Relaxed surfaces of VTiCrTe4 (Cm)

Miller indices refer to the conventional cell with roughly a = 14.6 Å, b = 4.0 Å, c = 6.9 Å, beta = 117.8°. A slab's termination, or an adsorbate's site, needn't be the most stable one. Unless it was free, the lattice is the bulk crystal's, which may come from another functional.

A (20-1) slab (2 Cr, 8 Te, 2 Ti and 2 V atoms, net moment 14 μB), relaxed in r2SCAN with the first 6 atoms held:
14
Lattice="3.9252 0 0 1.9626 7.4786 0 0 0 24.1953" pbc="T T F"
Te 3.925 0.597 10.439
Ti 3.925 6.163 10.374
Te 1.963 4.064 10.873
Te 3.925 6.017 13.322
Te 3.925 2.031 13.715
V 1.963 3.935 13.742
Te 1.963 2.008 7.265
Te 3.925 5.603 7.67
V 3.925 0.06 7.879
Cr 3.925 3.079 9.041
Cr 1.963 7.034 15.105
Ti 3.925 2.571 16.254
Te 1.963 4.506 16.512
Te 1.963 0.62 16.939
